Relaxed structures from a DFT study of the aqueous cleavage of the Si-O bond of SiF3-OGe(OH)3 (a cluster model of SiGe's oxide) by water; 3 further explicit waters

They can include metastable forms and fragments. Learned potentials proposed many of the starting structures.

The reactants' complex (3 F, 1 Ge, 11 H, 8 O and 1 Si atoms, singlet), relaxed in B3LYP-D4 in a continuum of water:
24
pbc="F F F"
O -0.006 -0.095 1.48
Ge -0.633 1.111 0.346
O -2.356 1.343 0.537
O 0.115 2.696 0.43
O -0.306 0.455 -1.306
Si -0.005 -0.853 -2.135
F -1.316 -1.665 -2.512
F 0.953 -1.878 -1.391
F 0.704 -0.496 -3.509
O 2.632 -0.208 1.115
O -1.454 -2.439 1.115
O -3.522 -1.017 0.03
O 2.81 2.376 0.094
H 0.987 -0.197 1.38
H -2.86 0.495 0.368
H 1.099 2.646 0.316
H -0.845 -1.682 1.279
H -4.319 -1.203 0.548
H 3.392 2.977 0.586
H -0.966 -3.041 0.535
H -2.825 -1.619 0.397
H 2.789 0.677 0.712
H 2.849 -0.846 0.417
H 3.083 2.463 -0.833

The products' complex (3 F, 1 Ge, 11 H, 8 O and 1 Si atoms, singlet), relaxed in B3LYP-D4 in a continuum of water:
24
pbc="F F F"
O 1.762 0.026 -0.518
Ge 0.9 0.47 -2.018
O 0.043 -1.022 -2.479
O 2.01 0.793 -3.358
O -0.134 1.871 -1.753
Si -0.664 1.391 2.198
F -0.276 2.528 3.307
F -2.235 1.295 2.842
F 0.924 1.488 1.575
O -0.373 -0.222 2.584
O 0.766 -1.882 0.967
O -1.078 -2.642 -0.593
O -1.245 1.871 0.707
H 1.582 0.679 0.199
H -0.355 -0.976 -3.365
H 2.461 1.65 -3.274
H 0.331 -1.262 1.653
H -1.117 -0.66 3.026
H 1.251 -1.253 0.34
H -0.003 -2.276 0.39
H -0.772 -2.109 -1.368
H -1.025 -3.569 -0.872
H -0.539 1.875 -0.843
H -2.21 1.937 0.653

An intermediate (3 F, 1 Ge, 11 H, 8 O and 1 Si atoms, singlet), relaxed in B3LYP-D4 in a continuum of water:
24
pbc="F F F"
O 1.763 -1.76 -0.336
Ge 0.128 -1.631 -1.036
O -0.576 -3.192 -1.476
O 0.321 -0.51 -2.414
O -1.049 -0.794 -0.047
Si -1.178 -0.593 1.6
F -0.099 -1.871 1.914
F -2.354 -1.401 2.396
F -2.307 0.689 1.333
O 2.054 0.896 0.715
O 0.78 1.854 -1.271
O -0.151 0.449 2.413
O -1.538 2.562 -0.479
H 1.76 -2.298 0.475
H 0.033 -3.757 -1.981
H 0.958 -0.814 -3.082
H 1.316 1.517 -0.443
H 0.625 1.036 -1.83
H -0.149 2.162 -0.935
H 2.202 -0.018 0.39
H -0.502 1.346 2.52
H 1.374 0.785 1.42
H -1.866 1.919 0.189
H -1.545 3.425 -0.037

An intermediate (3 F, 1 Ge, 11 H, 8 O and 1 Si atoms, singlet), relaxed in B3LYP-D4 in a continuum of water:
24
pbc="F F F"
O -2.079 0.43 -0.897
Ge -1.902 -0.551 0.581
O -1.075 -2.09 0.361
O -3.545 -0.88 1.147
O -1.098 0.515 1.725
Si 0.318 1.153 2.226
F -0.256 1.62 3.72
F 1.404 0.161 2.927
F 0.613 2.706 1.83
O 1.492 -0.721 -2.742
O 1.54 -1.672 -0.23
O 1.236 0.76 0.654
O 0.282 1.544 -1.643
H -2.545 -0.04 -1.609
H -0.109 -1.993 0.153
H -3.577 -1.565 1.835
H 1.12 0.155 -2.493
H 2.346 -0.527 -3.158
H 1.629 -1.443 -1.195
H 2.275 -2.261 -0.001
H 1.43 -0.203 0.429
H 0.908 1.18 -0.203
H 0.243 2.47 -1.929
H -0.65 1.251 -1.488

An intermediate (3 F, 1 Ge, 11 H, 8 O and 1 Si atoms, singlet), relaxed in B3LYP-D4 in a continuum of water:
24
pbc="F F F"
O -0.246 -1.018 2.165
Ge 1.199 -0.831 1.176
O 2.154 0.615 1.465
O 2.315 -2.17 1.407
O 0.662 -0.718 -0.573
Si -0.545 -1.759 -1.492
F -1.581 -2.781 -2.309
F -0.223 -2.911 -0.385
F 0.43 -1.622 -2.783
O -1.773 0.956 1.043
O -1.689 -0.592 -1.231
O 1.182 1.533 -1.582
O 0.397 2.602 0.773
H -0.911 -0.325 1.916
H 1.611 1.428 1.304
H 1.881 -3.039 1.405
H -0.47 2.152 0.927
H -2.673 1.211 1.294
H -2.558 -0.776 -1.62
H -1.848 0.479 0.183
H 0.6 1.743 -2.33
H 0.887 0.2 -1.024
H 0.312 3.507 1.108
H 0.887 2.115 -0.837
